Relaxed structures from a DFT study of a recoiling N atom in Si3N4; β-Si3N4 structure, off the threefold axes, bonded to 3 Si, 182-atom cell at 0 K, towards that neighbour, 3° from pointing at a bonded neighbour, 90° from the c axis, on a line that passes 0.1 Å from the Si atom 1.7 Å ahead

They can include metastable forms, forms that only their symmetry keeps from distorting, and reference structures, such as a clean host or a free molecule. Many lattices were held, and may come from another functional. Learned potentials proposed many of the starting structures, and made any amorphous part.

A supercell after a recoil (104 N and 78 Si atoms), relaxed in r2SCAN:
182
Lattice="11.4032 6.5836 0 11.4032 -6.5836 2.9051 7.6021 0 -11.6204" pbc="T T T"
Si 10.026 1.104 -10.889
Si 12.96 1.525 -10.892
N 16.203 2.084 -10.886
N 11.374 2.167 -10.87
Si 18.781 3.809 -10.883
N 20.384 4.491 -10.876
N 13.964 -2.466 -9.439
N 18.999 -2.276 -9.408
N 11.416 -2.203 -9.43
Si 9.788 -1.597 -9.436
Si 17.414 -1.615 -9.425
Si 20.439 -1.205 -9.367
Si 12.74 -1.088 -9.436
N 10.001 0.12 -9.44
N 17.533 0.112 -9.43
N 13.82 1.894 -9.419
Si 15.411 2.579 -9.422
Si 23.769 2.994 -9.432
N 15.22 4.292 -9.41
N 17.989 4.351 -9.442
Si 16.578 5.343 -9.435
N 22.15 -1.163 -9.003
Si 20.506 1.406 -8.081
Si 16.8 -5.175 -7.996
N 15.192 -4.52 -7.995
N 19.99 -4.518 -7.978
Si 14.969 -2.82 -7.951
Si 22.556 -2.599 -8.023
N 24.27 -2.207 -7.957
N 16.506 -2.054 -8.001
N 12.852 -0.257 -7.957
N 27.998 -0.306 -7.991
Si 25.234 0.988 -7.978
Si 10.005 1.065 -7.982
Si 17.6 1.054 -7.973
Si 12.986 1.483 -7.957
N 11.38 2.108 -7.967
N 16.198 2.081 -7.963
N 18.944 2.143 -7.987
N 23.872 2.096 -7.995
Si 18.767 3.842 -7.987
N 20.378 4.505 -7.991
N 16.592 6.287 -7.982
N 20.08 -0.251 -7.904
N 11.395 -2.29 -6.556
N 21.409 1.854 -6.609
Si 22.982 2.568 -6.569
N 17.601 -4.718 -6.535
Si 19.186 -4.011 -6.531
N 14.154 -2.286 -6.534
N 18.938 -2.306 -6.508
N 21.723 -2.249 -6.51
Si 25.021 -1.665 -6.522
Si 9.8 -1.618 -6.532
Si 17.359 -1.613 -6.53
Si 12.771 -1.241 -6.516
Si 20.302 -1.237 -6.512
N 9.986 0.103 -6.533
N 17.511 0.109 -6.515
N 25.16 0.073 -6.528
N 13.814 1.894 -6.492
Si 15.402 2.586 -6.509
N 15.184 4.3 -6.519
N 17.973 4.339 -6.532
Si 13.586 4.958 -6.53
Si 16.56 5.34 -6.53
Si 16.767 -5.161 -5.082
N 15.167 -4.498 -5.096
N 19.997 -4.518 -5.081
Si 14.961 -2.785 -5.08
Si 22.554 -2.759 -5.087
N 8.963 -2.073 -5.083
N 16.537 -2.076 -5.077
N 24.161 -2.089 -5.074
N 5.186 -0.307 -5.072
N 12.8 -0.301 -5.065
N 20.366 -0.298 -5.058
Si 25.185 1.044 -5.088
Si 10.009 1.051 -5.076
Si 17.592 1.057 -5.073
Si 20.573 1.416 -5.122
N 8.61 2.07 -5.088
N 11.386 2.09 -5.06
N 16.203 2.093 -5.05
N 18.981 2.094 -5.103
N 23.783 2.068 -5.106
Si 11.174 3.805 -5.075
Si 18.777 3.808 -5.09
N 12.76 4.499 -5.075
Si 12.981 1.427 -5.041
N 21.401 1.872 -3.653
N 17.608 -4.714 -3.632
Si 11.585 -4.014 -3.643
Si 19.195 -4.012 -3.629
N 11.382 -2.295 -3.628
N 14.151 -2.281 -3.645
N 18.984 -2.296 -3.627
N 21.767 -2.271 -3.615
Si 9.791 -1.621 -3.623
Si 17.393 -1.623 -3.634
Si 5.167 -1.267 -3.628
Si 12.76 -1.25 -3.609
Si 20.365 -1.254 -3.619
N 9.977 0.102 -3.621
N 17.559 0.105 -3.621
N 25.16 0.101 -3.635
N 6.231 1.851 -3.64
N 13.812 1.86 -3.575
Si 7.809 2.564 -3.631
Si 15.391 2.571 -3.594
N 10.377 4.302 -3.616
N 15.185 4.286 -3.605
N 17.971 4.298 -3.634
Si 13.592 4.953 -3.625
Si 13.797 -5.537 -2.183
Si 16.778 -5.169 -2.178
N 12.396 -4.514 -2.19
N 15.184 -4.499 -2.203
Si 7.372 -2.783 -2.184
Si 14.973 -2.784 -2.215
N 8.952 -2.074 -2.169
N 16.56 -2.086 -2.188
N 5.232 -0.332 -2.173
N 20.397 -0.309 -2.167
Si 10.012 1.049 -2.163
Si 17.591 1.048 -2.168
Si 5.407 1.388 -2.187
Si 20.574 1.413 -2.191
N 8.614 2.071 -2.176
N 18.978 2.085 -2.173
Si 11.185 3.803 -2.162
N 12.772 4.507 -2.159
N 12.796 -0.314 -2.148
Si 12.987 1.408 -2.101
N 11.395 2.087 -2.143
N 16.192 2.073 -2.135
N 14.165 -2.3 -0.779
N 13.755 -6.495 -0.736
Si 11.597 -4.02 -0.729
N 6.567 -2.291 -0.718
N 11.371 -2.306 -0.707
N 18.998 -2.305 -0.731
Si 17.399 -1.652 -0.732
Si 9.783 -1.622 -0.71
Si 12.764 -1.271 -0.693
Si 20.378 -1.263 -0.72
Si 5.182 -1.243 -0.715
N 2.389 0.11 -0.709
N 9.957 0.1 -0.71
N 17.567 0.077 -0.726
N 6.218 1.88 -0.739
N 21.411 1.866 -0.736
Si 7.803 2.575 -0.726
Si 15.389 2.574 -0.672
N 10.38 4.314 -0.714
N 15.205 4.297 -0.679
Si 13.608 4.969 -0.709
N 13.821 1.853 -0.618
N 15.214 -4.576 0.646
Si 15.01 -2.877 0.607
Si 13.8 -5.557 0.721
N 12.402 -4.531 0.721
Si 7.38 -2.825 0.698
N 16.566 -2.127 0.71
N 12.747 -0.322 0.744
N 20.411 -0.314 0.73
N 5.247 -0.239 0.718
Si 17.638 0.99 0.726
Si 9.992 1.055 0.743
Si 20.609 1.402 0.726
N 11.372 2.098 0.748
N 19.002 2.059 0.733
N 8.922 -2.063 0.758
N 16.28 2.099 0.75
Si 12.96 1.387 0.88
N 14.063 -2.599 1.995
N 10.025 -4.706 2.175
Si 11.616 -3.983 2.182
N 18.999 -2.299 2.165
Si 17.381 -1.666 2.188
Si 20.371 -1.264 2.182
N 17.596 0.063 2.183
